Relaxed structures from a DFT study of an adlayer of CuCp on Cu(111)

They can include metastable forms and reference structures, such as a clean host or a free molecule. Learned potentials proposed many of the starting structures, and made any amorphous part.

A slab (C5Cu65H5), relaxed in rev-vdW-DF2 with the first 32 atoms held:
75
Lattice="10.2041 0 0 -5.102 8.837 0 0 0 25" pbc="T T F"
Cu 1.276 0.736 6
Cu 3.826 0.736 6
Cu 6.378 0.736 6
Cu 8.929 0.736 6
Cu 0 2.946 6
Cu 2.551 2.946 6
Cu 5.102 2.946 6
Cu 7.653 2.946 6
Cu -1.276 5.155 6
Cu 1.275 5.155 6
Cu 3.826 5.155 6
Cu 6.378 5.155 6
Cu -2.551 7.364 6
Cu 0 7.364 6
Cu 2.551 7.364 6
Cu 5.102 7.364 6
Cu 0 0 8.083
Cu 2.551 0 8.083
Cu 5.102 0 8.083
Cu 7.653 0 8.083
Cu -1.276 2.209 8.083
Cu 1.275 2.209 8.083
Cu 3.826 2.209 8.083
Cu 6.378 2.209 8.083
Cu -2.551 4.418 8.083
Cu 0 4.418 8.083
Cu 2.551 4.418 8.083
Cu 5.102 4.418 8.083
Cu -3.827 6.628 8.083
Cu -1.276 6.628 8.083
Cu 1.276 6.628 8.083
Cu 3.826 6.628 8.083
Cu -0.032 1.491 10.147
Cu 7.622 1.491 10.144
Cu -1.309 3.698 10.149
Cu -2.582 5.909 10.142
Cu -0.029 5.908 10.14
Cu -3.855 8.117 10.148
Cu -1.307 8.119 10.142
Cu 1.245 8.122 10.149
Cu 3.795 8.119 10.147
Cu 2.525 1.488 10.16
Cu 5.067 1.487 10.159
Cu 1.243 3.705 10.159
Cu 3.797 3.699 10.152
Cu 6.348 3.705 10.16
Cu 2.515 5.908 10.159
Cu 5.076 5.907 10.16
Cu 3.791 0.75 12.235
Cu 1.232 0.765 12.211
Cu 6.348 0.768 12.212
Cu 8.891 0.759 12.215
Cu -0.034 2.956 12.209
Cu 2.516 2.967 12.22
Cu 5.066 2.967 12.223
Cu 7.611 2.956 12.212
Cu -1.312 5.139 12.194
Cu 1.23 5.182 12.233
Cu 3.791 5.175 12.22
Cu 6.349 5.18 12.235
Cu -2.616 7.402 12.203
Cu -0.005 7.404 12.194
Cu 2.525 7.389 12.209
Cu 5.056 7.388 12.211
Cu -1.304 6.644 14.052
H 0.856 5.742 15.843
H -1.457 4.335 15.87
C -1.367 5.419 15.871
H -3.509 6.099 15.921
C -0.148 6.161 15.856
C -2.451 6.35 15.898
C -0.477 7.551 15.87
C -1.901 7.667 15.897
H 0.231 8.375 15.869
H -2.466 8.596 15.921

A slab (C5Cu65H5), relaxed in rev-vdW-DF2 with the first 32 atoms held:
75
Lattice="10.2041 0 0 -5.102 8.837 0 0 0 25" pbc="T T F"
Cu 1.276 0.736 6
Cu 3.826 0.736 6
Cu 6.378 0.736 6
Cu 8.929 0.736 6
Cu 0 2.946 6
Cu 2.551 2.946 6
Cu 5.102 2.946 6
Cu 7.653 2.946 6
Cu -1.276 5.155 6
Cu 1.275 5.155 6
Cu 3.826 5.155 6
Cu 6.378 5.155 6
Cu -2.551 7.364 6
Cu 0 7.364 6
Cu 2.551 7.364 6
Cu 5.102 7.364 6
Cu 0 0 8.083
Cu 2.551 0 8.083
Cu 5.102 0 8.083
Cu 7.653 0 8.083
Cu -1.276 2.209 8.083
Cu 1.275 2.209 8.083
Cu 3.826 2.209 8.083
Cu 6.378 2.209 8.083
Cu -2.551 4.418 8.083
Cu 0 4.418 8.083
Cu 2.551 4.418 8.083
Cu 5.102 4.418 8.083
Cu -3.827 6.628 8.083
Cu -1.276 6.628 8.083
Cu 1.276 6.628 8.083
Cu 3.826 6.628 8.083
Cu -0.033 1.49 10.147
Cu 7.621 1.49 10.144
Cu -1.31 3.697 10.149
Cu -2.583 5.909 10.141
Cu -0.03 5.909 10.141
Cu -3.856 8.117 10.147
Cu -1.306 8.119 10.142
Cu 3.794 8.119 10.147
Cu 2.524 1.488 10.16
Cu 5.067 1.486 10.16
Cu 1.243 3.704 10.159
Cu 3.796 3.699 10.152
Cu 6.348 3.705 10.16
Cu 2.515 5.908 10.159
Cu 5.076 5.907 10.16
Cu 1.243 8.121 10.151
Cu 3.79 0.75 12.235
Cu 1.23 0.765 12.21
Cu 6.346 0.767 12.213
Cu 8.889 0.758 12.215
Cu -0.035 2.955 12.209
Cu 2.515 2.967 12.22
Cu 5.065 2.967 12.223
Cu 7.61 2.955 12.212
Cu -1.312 5.139 12.193
Cu 1.229 5.181 12.233
Cu 3.79 5.175 12.22
Cu 6.348 5.18 12.235
Cu -2.619 7.404 12.199
Cu -0.009 7.401 12.201
Cu 2.523 7.388 12.209
Cu 5.054 7.388 12.21
Cu -1.325 6.639 14.053
H -1.903 4.371 15.843
C -1.643 5.427 15.858
H 0.602 5.394 15.896
C -0.322 5.966 15.885
H -3.651 6.436 15.854
C -2.567 6.518 15.864
C -0.428 7.391 15.904
C -1.816 7.731 15.892
H 0.401 8.094 15.933
H -2.229 8.736 15.91

A slab (C5Cu65H5), relaxed in rev-vdW-DF2 with the first 32 atoms held:
75
Lattice="10.2041 0 0 -5.102 8.837 0 0 0 25" pbc="T T F"
Cu 1.276 0.736 6
Cu 3.826 0.736 6
Cu 6.378 0.736 6
Cu 8.929 0.736 6
Cu 0 2.946 6
Cu 2.551 2.946 6
Cu 5.102 2.946 6
Cu 7.653 2.946 6
Cu -1.276 5.155 6
Cu 1.275 5.155 6
Cu 3.826 5.155 6
Cu 6.378 5.155 6
Cu -2.551 7.364 6
Cu 0 7.364 6
Cu 2.551 7.364 6
Cu 5.102 7.364 6
Cu 0 0 8.083
Cu 2.551 0 8.083
Cu 5.102 0 8.083
Cu 7.653 0 8.083
Cu -1.276 2.209 8.083
Cu 1.275 2.209 8.083
Cu 3.826 2.209 8.083
Cu 6.378 2.209 8.083
Cu -2.551 4.418 8.083
Cu 0 4.418 8.083
Cu 2.551 4.418 8.083
Cu 5.102 4.418 8.083
Cu -3.827 6.628 8.083
Cu -1.276 6.628 8.083
Cu 1.276 6.628 8.083
Cu 3.826 6.628 8.083
Cu -0.034 1.489 10.149
Cu 5.074 1.489 10.147
Cu -1.306 3.7 10.148
Cu 6.344 3.697 10.148
Cu -2.581 5.909 10.143
Cu -0.031 5.909 10.147
Cu 2.52 5.913 10.149
Cu 5.072 5.91 10.147
Cu -3.857 8.117 10.147
Cu -1.305 8.122 10.148
Cu 2.521 1.489 10.153
Cu 7.621 1.498 10.161
Cu 1.244 3.7 10.154
Cu 3.798 3.701 10.153
Cu 1.238 8.116 10.161
Cu 3.8 8.116 10.161
Cu 1.237 0.765 12.205
Cu 3.793 0.767 12.211
Cu 6.338 0.759 12.219
Cu 8.891 0.759 12.219
Cu -0.031 2.961 12.209
Cu 2.515 2.967 12.221
Cu 5.059 2.959 12.211
Cu 7.615 2.972 12.238
Cu -1.288 5.163 12.199
Cu 1.247 5.175 12.209
Cu 3.782 5.175 12.205
Cu 6.316 5.161 12.201
Cu -2.587 7.414 12.201
Cu -0.041 7.384 12.236
Cu 2.513 7.386 12.219
Cu 5.071 7.383 12.235
Cu -2.583 5.91 14.065
H 7.897 3.64 15.917
C -2.447 4.718 15.901
H 5.521 4.937 15.881
C 6.503 5.403 15.883
H -0.34 5.499 15.927
C -1.409 5.698 15.907
C -3.438 6.806 15.878
C -2.021 6.989 15.89
H -4.184 7.597 15.872
H -1.5 7.943 15.895

A slab (C5Cu65H5), relaxed in rev-vdW-DF2 with the first 32 atoms held:
75
Lattice="10.2041 0 0 -5.102 8.837 0 0 0 25" pbc="T T F"
Cu 1.276 0.736 6
Cu 3.826 0.736 6
Cu 6.378 0.736 6
Cu 8.929 0.736 6
Cu 0 2.946 6
Cu 2.551 2.946 6
Cu 5.102 2.946 6
Cu 7.653 2.946 6
Cu -1.276 5.155 6
Cu 1.275 5.155 6
Cu 3.826 5.155 6
Cu 6.378 5.155 6
Cu -2.551 7.364 6
Cu 0 7.364 6
Cu 2.551 7.364 6
Cu 5.102 7.364 6
Cu 0 0 8.083
Cu 2.551 0 8.083
Cu 5.102 0 8.083
Cu 7.653 0 8.083
Cu -1.276 2.209 8.083
Cu 1.275 2.209 8.083
Cu 3.826 2.209 8.083
Cu 6.378 2.209 8.083
Cu -2.551 4.418 8.083
Cu 0 4.418 8.083
Cu 2.551 4.418 8.083
Cu 5.102 4.418 8.083
Cu -3.827 6.628 8.083
Cu -1.276 6.628 8.083
Cu 1.276 6.628 8.083
Cu 3.826 6.628 8.083
Cu -0.031 1.49 10.148
Cu 7.619 1.487 10.148
Cu -1.306 3.699 10.143
Cu 1.245 3.7 10.148
Cu 3.795 3.704 10.149
Cu 6.348 3.7 10.146
Cu -2.582 5.907 10.147
Cu -0.03 5.913 10.149
Cu -3.861 8.116 10.149
Cu 1.247 8.117 10.147
Cu 2.52 1.491 10.154
Cu 5.073 1.491 10.153
Cu 2.513 5.906 10.161
Cu 5.076 5.906 10.161
Cu -1.306 8.116 10.153
Cu 3.794 8.126 10.161
Cu 6.334 0.749 12.21
Cu 1.243 0.751 12.209
Cu 3.79 0.757 12.221
Cu 8.89 0.762 12.237
Cu -0.014 2.953 12.2
Cu 2.522 2.965 12.209
Cu 5.057 2.965 12.205
Cu 7.591 2.951 12.2
Cu -1.312 5.204 12.203
Cu 1.233 5.174 12.238
Cu 3.788 5.176 12.219
Cu 6.345 5.172 12.235
Cu -2.591 7.392 12.205
Cu -0.034 7.394 12.211
Cu 2.511 7.386 12.219
Cu 5.064 7.386 12.219
Cu -1.31 3.698 14.066
H 7.761 1.683 15.888
H 0.24 2.029 15.932
C 8.283 2.637 15.887
C -0.505 2.82 15.91
C 7.67 3.928 15.875
H 6.601 4.128 15.865
C -0.242 4.223 15.907
H 0.74 4.69 15.927
C -1.497 4.908 15.886
H -1.636 5.986 15.887

A slab (C5Cu65H5), relaxed in rev-vdW-DF2 with the first 32 atoms held:
75
Lattice="10.2041 0 0 -5.102 8.837 0 0 0 25" pbc="T T F"
Cu 1.276 0.736 6
Cu 3.826 0.736 6
Cu 6.378 0.736 6
Cu 8.929 0.736 6
Cu 0 2.946 6
Cu 2.551 2.946 6
Cu 5.102 2.946 6
Cu 7.653 2.946 6
Cu -1.276 5.155 6
Cu 1.275 5.155 6
Cu 3.826 5.155 6
Cu 6.378 5.155 6
Cu -2.551 7.364 6
Cu 0 7.364 6
Cu 2.551 7.364 6
Cu 5.102 7.364 6
Cu 0 0 8.083
Cu 2.551 0 8.083
Cu 5.102 0 8.083
Cu 7.653 0 8.083
Cu -1.276 2.209 8.083
Cu 1.275 2.209 8.083
Cu 3.826 2.209 8.083
Cu 6.378 2.209 8.083
Cu -2.551 4.418 8.083
Cu 0 4.418 8.083
Cu 2.551 4.418 8.083
Cu 5.102 4.418 8.083
Cu -3.827 6.628 8.083
Cu -1.276 6.628 8.083
Cu 1.276 6.628 8.083
Cu 3.826 6.628 8.083
Cu 2.517 1.489 10.149
Cu 7.625 1.489 10.147
Cu -1.309 3.697 10.149
Cu 1.245 3.699 10.147
Cu -2.58 5.91 10.147
Cu -0.03 5.909 10.143
Cu 2.521 5.909 10.147
Cu 5.071 5.913 10.148
Cu -1.306 8.117 10.147
Cu 1.246 8.122 10.149
Cu -0.032 1.498 10.161
Cu 5.072 1.488 10.153
Cu 3.796 3.7 10.153
Cu 6.349 3.701 10.153
Cu -3.853 8.116 10.161
Cu 3.789 8.116 10.161
Cu 1.238 0.76 12.219
Cu 3.788 0.765 12.205
Cu 6.344 0.767 12.211
Cu 8.889 0.76 12.219
Cu -0.038 2.973 12.238
Cu 2.52 2.96 12.209
Cu 5.066 2.966 12.221
Cu 7.61 2.959 12.211
Cu -1.337 5.162 12.202
Cu 1.264 5.162 12.197
Cu 3.799 5.175 12.209
Cu 6.333 5.175 12.205
Cu -2.583 7.383 12.234
Cu -0.036 7.413 12.203
Cu 2.51 7.384 12.237
Cu 5.063 7.386 12.219
Cu -0.026 5.904 14.065
H 0.13 3.604 15.896
C 0.055 4.688 15.89
H -2.166 5.038 15.891
H 2.203 5.343 15.908
C -1.158 5.446 15.887
C 1.149 5.606 15.898
C -0.813 6.831 15.89
C 0.614 6.93 15.894
H -1.511 7.665 15.896
H 1.189 7.852 15.903

A slab (C10Cu66H10), relaxed in rev-vdW-DF2 with the first 32 atoms held:
86
Lattice="10.2041 0 0 -5.102 8.837 0 0 0 25" pbc="T T F"
Cu 1.276 0.736 6
Cu 3.826 0.736 6
Cu 6.378 0.736 6
Cu 8.929 0.736 6
Cu 0 2.946 6
Cu 2.551 2.946 6
Cu 5.102 2.946 6
Cu 7.653 2.946 6
Cu -1.276 5.155 6
Cu 1.275 5.155 6
Cu 3.826 5.155 6
Cu 6.378 5.155 6
Cu -2.551 7.364 6
Cu 0 7.364 6
Cu 2.551 7.364 6
Cu 5.102 7.364 6
Cu 0 0 8.083
Cu 2.551 0 8.083
Cu 5.102 0 8.083
Cu 7.653 0 8.083
Cu -1.276 2.209 8.083
Cu 1.275 2.209 8.083
Cu 3.826 2.209 8.083
Cu 6.378 2.209 8.083
Cu -2.551 4.418 8.083
Cu 0 4.418 8.083
Cu 2.551 4.418 8.083
Cu 5.102 4.418 8.083
Cu -3.827 6.628 8.083
Cu -1.276 6.628 8.083
Cu 1.276 6.628 8.083
Cu 3.826 6.628 8.083
Cu -0.029 1.484 10.142
Cu 5.069 1.487 10.146
Cu 1.249 3.698 10.125
Cu 3.785 3.703 10.141
Cu -2.572 5.907 10.15
Cu -0.029 5.903 10.145
Cu 2.519 5.908 10.136
Cu 5.076 5.904 10.147
Cu -3.853 8.118 10.139
Cu 2.515 1.51 10.177
Cu 7.624 1.506 10.179
Cu -1.327 3.689 10.193
Cu 6.359 3.688 10.179
Cu -1.305 8.119 10.151
Cu 1.251 8.107 10.153
Cu 3.793 8.117 10.155
Cu 1.245 0.741 12.215
Cu 6.324 0.728 12.184
Cu 8.899 0.737 12.221
Cu 3.782 0.754 12.219
Cu -0.01 2.918 12.16
Cu 5.021 2.959 12.174
Cu -1.31 5.193 12.224
Cu 1.239 5.199 12.189
Cu 3.822 5.191 12.187
Cu 6.357 5.187 12.192
Cu -2.587 7.396 12.209
Cu -0.043 7.387 12.22
Cu 2.522 7.377 12.226
Cu 5.077 7.394 12.205
Cu 2.499 2.979 12.3
Cu 7.604 2.946 12.376
Cu 0.067 4.324 14.132
Cu 2.536 4.653 14.172
H 6.293 2.178 14.404
C 7.229 2.718 14.577
H 6.521 4.851 14.623
C 7.328 4.131 14.76
C 8.407 2.123 15.12
H 8.609 1.054 15.178
H 4.802 6.301 15.186
C -1.638 4.41 15.409
C 3.944 5.728 15.531
C -0.983 3.146 15.648
H 2.335 7.286 15.631
H 4.774 3.652 15.802
C 3.927 4.331 15.849
C 2.647 6.254 15.776
H -1.41 5.366 15.884
C 1.818 5.186 16.236
H -0.112 2.978 16.28
C 2.618 3.998 16.287
H 2.293 3.017 16.624
H 0.803 5.292 16.609

A slab (C10Cu66H10), relaxed in rev-vdW-DF2 with the first 32 atoms held:
86
Lattice="10.2041 0 0 -5.102 8.837 0 0 0 25" pbc="T T F"
Cu 1.276 0.736 6
Cu 3.826 0.736 6
Cu 6.378 0.736 6
Cu 8.929 0.736 6
Cu 0 2.946 6
Cu 2.551 2.946 6
Cu 5.102 2.946 6
Cu 7.653 2.946 6
Cu -1.276 5.155 6
Cu 1.275 5.155 6
Cu 3.826 5.155 6
Cu 6.378 5.155 6
Cu -2.551 7.364 6
Cu 0 7.364 6
Cu 2.551 7.364 6
Cu 5.102 7.364 6
Cu 0 0 8.083
Cu 2.551 0 8.083
Cu 5.102 0 8.083
Cu 7.653 0 8.083
Cu -1.276 2.209 8.083
Cu 1.275 2.209 8.083
Cu 3.826 2.209 8.083
Cu 6.378 2.209 8.083
Cu -2.551 4.418 8.083
Cu 0 4.418 8.083
Cu 2.551 4.418 8.083
Cu 5.102 4.418 8.083
Cu -3.827 6.628 8.083
Cu -1.276 6.628 8.083
Cu 1.276 6.628 8.083
Cu 3.826 6.628 8.083
Cu 1.24 3.689 10.119
Cu 3.805 3.698 10.148
Cu -0.03 5.914 10.111
Cu 2.524 5.912 10.123
Cu -3.858 8.125 10.143
Cu -1.306 8.115 10.149
Cu 1.247 8.108 10.148
Cu 3.791 8.12 10.143
Cu -0.03 1.507 10.168
Cu 2.518 1.499 10.159
Cu 5.074 1.5 10.153
Cu 7.618 1.507 10.174
Cu -1.324 3.685 10.189
Cu 6.365 3.71 10.205
Cu -2.605 5.908 10.157
Cu 5.085 5.899 10.174
Cu -1.317 5.218 12.141
Cu 1.224 5.197 12.132
Cu 6.329 0.712 12.181
Cu 8.903 0.74 12.21
Cu 1.233 0.765 12.222
Cu 3.786 0.752 12.21
Cu 2.503 2.959 12.237
Cu 5.053 2.957 12.208
Cu 3.779 5.188 12.182
Cu -2.594 7.419 12.204
Cu -0.045 7.38 12.226
Cu 2.521 7.381 12.224
Cu 5.062 7.41 12.195
Cu -0.027 2.986 12.267
Cu 6.353 5.21 12.315
Cu 7.628 2.918 12.362
Cu 2.425 4.54 14.115
Cu -0.077 4.725 14.167
H 5.276 3.079 14.269
C 6.265 3.559 14.334
C 6.465 4.96 14.595
H 5.674 5.708 14.642
C 7.461 2.867 14.688
H 7.548 1.787 14.805
C -1.838 3.826 15.246
C -2.457 5.103 15.185
H 3.73 7.167 15.307
H 1.107 7.692 15.396
H -2.066 6.041 15.576
C 2.948 6.46 15.582
C 1.574 6.737 15.629
H -0.987 3.535 15.867
C 3.156 5.093 15.978
C 0.878 5.545 16.01
C 1.875 4.524 16.239
H 4.116 4.622 16.185
H -0.11 5.54 16.473
H 1.692 3.545 16.678

A slab (C10Cu66H10), relaxed in rev-vdW-DF2 with the first 32 atoms held:
86
Lattice="10.2041 0 0 -5.102 8.837 0 0 0 25" pbc="T T F"
Cu 1.276 0.736 6
Cu 3.826 0.736 6
Cu 6.378 0.736 6
Cu 8.929 0.736 6
Cu 0 2.946 6
Cu 2.551 2.946 6
Cu 5.102 2.946 6
Cu 7.653 2.946 6
Cu -1.276 5.155 6
Cu 1.275 5.155 6
Cu 3.826 5.155 6
Cu 6.378 5.155 6
Cu -2.551 7.364 6
Cu 0 7.364 6
Cu 2.551 7.364 6
Cu 5.102 7.364 6
Cu 0 0 8.083
Cu 2.551 0 8.083
Cu 5.102 0 8.083
Cu 7.653 0 8.083
Cu -1.276 2.209 8.083
Cu 1.275 2.209 8.083
Cu 3.826 2.209 8.083
Cu 6.378 2.209 8.083
Cu -2.551 4.418 8.083
Cu 0 4.418 8.083
Cu 2.551 4.418 8.083
Cu 5.102 4.418 8.083
Cu -3.827 6.628 8.083
Cu -1.276 6.628 8.083
Cu 1.276 6.628 8.083
Cu 3.826 6.628 8.083
Cu -0.028 1.49 10.145
Cu 5.071 1.489 10.146
Cu 1.249 3.699 10.127
Cu 3.787 3.705 10.142
Cu -2.572 5.912 10.148
Cu -0.029 5.907 10.14
Cu 2.522 5.911 10.133
Cu 5.081 5.908 10.147
Cu -3.853 8.124 10.139
Cu 2.516 1.516 10.18
Cu 7.624 1.509 10.179
Cu -1.325 3.692 10.195
Cu 6.361 3.693 10.179
Cu -1.303 8.123 10.151
Cu 1.253 8.109 10.153
Cu 3.794 8.12 10.154
Cu 6.328 0.73 12.187
Cu 8.899 0.741 12.218
Cu 1.246 0.752 12.218
Cu 3.784 0.763 12.22
Cu -0.012 2.928 12.173
Cu 5.026 2.961 12.174
Cu -1.311 5.205 12.216
Cu 1.24 5.205 12.175
Cu 3.83 5.194 12.18
Cu 6.363 5.192 12.196
Cu -2.587 7.408 12.205
Cu -0.042 7.394 12.22
Cu 2.525 7.378 12.23
Cu 5.08 7.401 12.203
Cu 2.502 2.995 12.314
Cu 7.606 2.949 12.375
Cu 0.067 4.377 14.129
Cu 2.536 4.728 14.169
H 6.259 2.339 14.412
C 7.198 2.875 14.579
H 6.503 5.015 14.594
C 7.305 4.291 14.745
C 8.367 2.28 15.139
H 4.783 6.462 15.137
H 8.562 1.211 15.213
C -1.664 4.57 15.396
C 3.926 5.894 15.495
H 2.304 7.441 15.524
C -1.018 3.306 15.658
C 2.623 6.418 15.71
H 4.772 3.838 15.848
H -1.421 5.535 15.843
C 3.918 4.509 15.862
C 1.799 5.361 16.2
H -0.16 3.14 16.309
C 2.607 4.181 16.302
H 0.78 5.472 16.56
H 2.287 3.212 16.675

A slab (C10Cu66H10), relaxed in rev-vdW-DF2 with the first 32 atoms held:
86
Lattice="10.2041 0 0 -5.102 8.837 0 0 0 25" pbc="T T F"
Cu 1.276 0.736 6
Cu 3.826 0.736 6
Cu 6.378 0.736 6
Cu 8.929 0.736 6
Cu 0 2.946 6
Cu 2.551 2.946 6
Cu 5.102 2.946 6
Cu 7.653 2.946 6
Cu -1.276 5.155 6
Cu 1.275 5.155 6
Cu 3.826 5.155 6
Cu 6.378 5.155 6
Cu -2.551 7.364 6
Cu 0 7.364 6
Cu 2.551 7.364 6
Cu 5.102 7.364 6
Cu 0 0 8.083
Cu 2.551 0 8.083
Cu 5.102 0 8.083
Cu 7.653 0 8.083
Cu -1.276 2.209 8.083
Cu 1.275 2.209 8.083
Cu 3.826 2.209 8.083
Cu 6.378 2.209 8.083
Cu -2.551 4.418 8.083
Cu 0 4.418 8.083
Cu 2.551 4.418 8.083
Cu 5.102 4.418 8.083
Cu -3.827 6.628 8.083
Cu -1.276 6.628 8.083
Cu 1.276 6.628 8.083
Cu 3.826 6.628 8.083
Cu 5.073 1.488 10.138
Cu 1.24 3.688 10.125
Cu -2.605 5.91 10.148
Cu -0.025 5.917 10.104
Cu 2.529 5.916 10.127
Cu 3.791 8.121 10.145
Cu -0.032 1.494 10.151
Cu 2.52 1.498 10.166
Cu 7.62 1.514 10.184
Cu -1.32 3.69 10.17
Cu 3.787 3.708 10.153
Cu 6.363 3.701 10.194
Cu 5.077 5.894 10.187
Cu -3.862 8.119 10.151
Cu -1.297 8.111 10.168
Cu 1.248 8.11 10.153
Cu -1.312 5.229 12.113
Cu 1.235 5.166 12.118
Cu 6.329 0.749 12.189
Cu 1.235 0.761 12.224
Cu 3.787 0.752 12.226
Cu 8.9 0.752 12.199
Cu 5.028 2.941 12.164
Cu -0.033 2.961 12.221
Cu 3.769 5.177 12.233
Cu -2.592 7.407 12.213
Cu 2.52 7.398 12.227
Cu 5.066 7.397 12.215
Cu 2.498 2.973 12.26
Cu 6.358 5.177 12.297
Cu -0.022 7.375 12.261
Cu 7.634 2.965 12.386
Cu -0.022 4.66 14.097
Cu 2.29 5.838 14.153
H 5.596 4.566 14.386
H 6.94 2.267 14.609
C 7.412 3.253 14.598
C 6.673 4.493 14.572
C -2.738 5.498 15.159
C -1.544 3.522 15.264
H -3.015 6.543 15.288
H 4.827 6.898 15.284
H 2.731 8.597 15.262
H -0.874 2.748 15.642
C -1.524 4.908 15.611
C 3.807 6.648 15.567
C 2.698 7.552 15.564
C 3.35 5.386 16.041
C 1.556 6.849 16.025
H 0.559 7.269 16.14
H 3.957 4.497 16.192
H -0.83 5.387 16.301
C 1.954 5.502 16.315
H 1.335 4.725 16.757

A slab (C15Cu67H15), relaxed in rev-vdW-DF2 with the first 32 atoms held:
97
Lattice="10.2041 0 0 -5.102 8.837 0 0 0 25" pbc="T T F"
Cu 1.276 0.736 6
Cu 3.826 0.736 6
Cu 6.378 0.736 6
Cu 8.929 0.736 6
Cu 0 2.946 6
Cu 2.551 2.946 6
Cu 5.102 2.946 6
Cu 7.653 2.946 6
Cu -1.276 5.155 6
Cu 1.275 5.155 6
Cu 3.826 5.155 6
Cu 6.378 5.155 6
Cu -2.551 7.364 6
Cu 0 7.364 6
Cu 2.551 7.364 6
Cu 5.102 7.364 6
Cu 0 0 8.083
Cu 2.551 0 8.083
Cu 5.102 0 8.083
Cu 7.653 0 8.083
Cu -1.276 2.209 8.083
Cu 1.275 2.209 8.083
Cu 3.826 2.209 8.083
Cu 6.378 2.209 8.083
Cu -2.551 4.418 8.083
Cu 0 4.418 8.083
Cu 2.551 4.418 8.083
Cu 5.102 4.418 8.083
Cu -3.827 6.628 8.083
Cu -1.276 6.628 8.083
Cu 1.276 6.628 8.083
Cu 3.826 6.628 8.083
Cu -0.022 1.494 10.137
Cu 1.236 3.699 10.131
Cu -2.575 5.916 10.133
Cu -0.027 5.914 10.098
Cu -3.858 8.113 10.143
Cu 1.246 8.114 10.132
Cu 3.795 8.127 10.135
Cu 2.54 1.488 10.173
Cu 5.054 1.483 10.167
Cu 7.617 1.507 10.163
Cu -1.315 3.702 10.182
Cu 3.796 3.725 10.166
Cu 6.365 3.692 10.162
Cu 2.53 5.905 10.186
Cu 5.058 5.899 10.172
Cu -1.303 8.133 10.189
Cu 1.246 0.748 12.183
Cu 6.333 0.756 12.187
Cu 8.896 0.777 12.174
Cu -0.024 2.945 12.197
Cu 2.503 2.993 12.182
Cu 5.066 2.974 12.165
Cu -1.325 5.207 12.189
Cu 1.22 5.159 12.183
Cu 6.36 5.179 12.183
Cu -2.621 7.389 12.206
Cu -0.001 7.389 12.188
Cu 2.529 7.425 12.192
Cu 5.045 7.392 12.185
Cu 7.616 2.973 12.344
Cu 3.791 0.767 12.375
Cu 3.791 5.18 12.368
Cu -0.078 4.453 14.172
Cu 1.274 6.606 14.167
Cu -1.264 6.69 14.175
H 1.394 0.717 14.518
H 3.695 2.114 14.541
H 4.947 7.352 14.499
H 8.946 0.997 14.577
H 6.579 2.289 14.595
H 5.016 4.659 14.567
C 2.375 0.321 14.794
C 3.595 1.06 14.805
C 4.156 5.276 14.834
C 4.12 6.701 14.794
C 8.786 2.032 14.889
C 7.537 2.717 14.892
C 4.565 0.297 15.498
C -0.451 2.853 15.541
C 3.014 4.827 15.536
C 2.928 7.138 15.451
C -2.503 7.912 15.456
C 7.713 3.947 15.568
H 5.583 0.611 15.722
H 2.778 3.792 15.777
H 6.932 4.674 15.785
H -3.288 7.236 15.793
H 2.727 8.163 15.763
H 0.53 2.517 15.878
C 2.255 5.96 15.935
C -1.136 7.917 15.915
C -1.135 4.043 15.982
H -0.748 4.761 16.704
H 1.452 5.95 16.672
H -0.715 7.232 16.651

A slab (C15Cu67H15), relaxed in rev-vdW-DF2 with the first 32 atoms held:
97
Lattice="10.2041 0 0 -5.102 8.837 0 0 0 25" pbc="T T F"
Cu 1.276 0.736 6
Cu 3.826 0.736 6
Cu 6.378 0.736 6
Cu 8.929 0.736 6
Cu 0 2.946 6
Cu 2.551 2.946 6
Cu 5.102 2.946 6
Cu 7.653 2.946 6
Cu -1.276 5.155 6
Cu 1.275 5.155 6
Cu 3.826 5.155 6
Cu 6.378 5.155 6
Cu -2.551 7.364 6
Cu 0 7.364 6
Cu 2.551 7.364 6
Cu 5.102 7.364 6
Cu 0 0 8.083
Cu 2.551 0 8.083
Cu 5.102 0 8.083
Cu 7.653 0 8.083
Cu -1.276 2.209 8.083
Cu 1.275 2.209 8.083
Cu 3.826 2.209 8.083
Cu 6.378 2.209 8.083
Cu -2.551 4.418 8.083
Cu 0 4.418 8.083
Cu 2.551 4.418 8.083
Cu 5.102 4.418 8.083
Cu -3.827 6.628 8.083
Cu -1.276 6.628 8.083
Cu 1.276 6.628 8.083
Cu 3.826 6.628 8.083
Cu -0.045 1.479 10.146
Cu 5.074 1.485 10.141
Cu 1.242 3.691 10.123
Cu -2.58 5.912 10.139
Cu -0.038 5.908 10.106
Cu -3.849 8.108 10.142
Cu 1.243 8.113 10.147
Cu 2.526 1.492 10.15
Cu 7.639 1.5 10.187
Cu -1.324 3.7 10.191
Cu 3.786 3.723 10.171
Cu 6.364 3.685 10.171
Cu 2.528 5.896 10.173
Cu 5.047 5.891 10.163
Cu -1.299 8.105 10.154
Cu 3.786 8.136 10.161
Cu 1.195 5.131 12.146
Cu 1.251 0.75 12.174
Cu 3.789 0.751 12.207
Cu 6.324 0.752 12.178
Cu -0.018 2.935 12.162
Cu 2.501 2.955 12.219
Cu 5.043 2.96 12.168
Cu -1.358 5.209 12.214
Cu 6.333 5.179 12.176
Cu -2.601 7.391 12.234
Cu -0.009 7.385 12.229
Cu 2.513 7.38 12.188
Cu 5.07 7.378 12.157
Cu 8.917 0.753 12.308
Cu 7.593 2.971 12.352
Cu 3.77 5.18 12.396
Cu -0.159 4.406 14.137
Cu 1.294 6.453 14.175
Cu -1.218 6.754 14.258
H 6.525 1.298 14.428
H 4.775 3.773 14.517
H 3.716 8.722 14.504
C 8.755 0.971 14.592
C 7.52 1.728 14.577
H 4.936 6.452 14.653
C 3.966 4.442 14.815
H -3.744 8.281 14.836
C 4.049 5.858 14.874
H 3.647 0.876 14.964
C 7.781 3.004 15.103
C -0.456 1.792 15.166
H 7.046 3.784 15.29
C -2.817 7.959 15.306
H 0.563 1.489 15.401
C 2.758 4.037 15.435
C -1.613 8.722 15.388
C -1.033 3.061 15.47
C 2.874 6.347 15.543
H 2.431 3.009 15.579
C 2.089 5.193 15.9
C -2.61 6.728 15.996
H 2.807 7.327 16.02
C -0.659 7.962 16.117
H -0.639 3.739 16.236
H -3.356 5.953 16.156
H 0.343 8.288 16.389
C -1.278 6.73 16.497
H 1.249 5.201 16.592
H -0.836 5.961 17.124
